Relaxed surfaces of IrBiTe6 (R-3)

Miller indices refer to the conventional cell with roughly a = 10.5 Å, c = 7.5 Å. A slab's termination, or an adsorbate's site, needn't be the most stable one. Unless it was free, the lattice is the bulk crystal's, which may come from another functional.

A (10-11) slab (6 Bi, 6 Ir and 36 Te atoms), relaxed in r2SCAN:
48
Lattice="8.1483 0 0 0 10.475 0 0 0 32.6986" pbc="T T F"
Te 1.152 4.113 7.74
Te 5.209 9.625 7.762
Bi 2.301 9.879 8.146
Te 3.958 1.707 9.216
Te 0.027 7.168 9.181
Te 7.369 3.739 9.612
Te 3.765 6.226 10.036
Te 7.763 0.97 10.218
Ir 1.406 5.123 10.265
Ir 5.357 10.264 10.407
Te 3.159 8.893 10.726
Te 2.622 3.043 11.394
Te 6.858 8.303 11.394
Te 1.203 6.059 12.704
Te 5.292 0.803 12.874
Bi 4.226 5.153 13.083
Bi 0.155 10.419 13.349
Te 7.336 4.391 13.738
Te 3.244 9.689 14.011
Te 5.557 7.287 15.217
Te 1.573 2.061 15.321
Te 4.556 3.987 16.066
Ir 6.899 5.222 16.229
Te 0.484 9.25 16.281
Te 1.103 6.462 16.417
Ir 2.837 0.016 16.469
Te 5.179 1.251 16.632
Te 0.014 3.177 17.377
Te 4.178 8.426 17.482
Te 6.491 6.024 18.688
Te 2.399 0.846 18.961
Bi 1.432 5.294 19.35
Bi 5.509 0.084 19.616
Te 4.443 4.435 19.825
Te 0.384 9.654 19.994
Te 7.114 2.194 21.305
Te 2.877 7.409 21.304
Te 6.576 6.82 21.972
Ir 4.378 5.448 22.292
Ir 0.181 0.114 22.434
Te 1.973 4.268 22.48
Te 5.971 9.487 22.663
Te 2.366 1.498 23.087
Te 5.777 3.531 23.483
Te 1.56 8.545 23.517
Bi 7.434 5.833 24.553
Te 4.527 6.088 24.936
Te 0.435 1.125 24.959
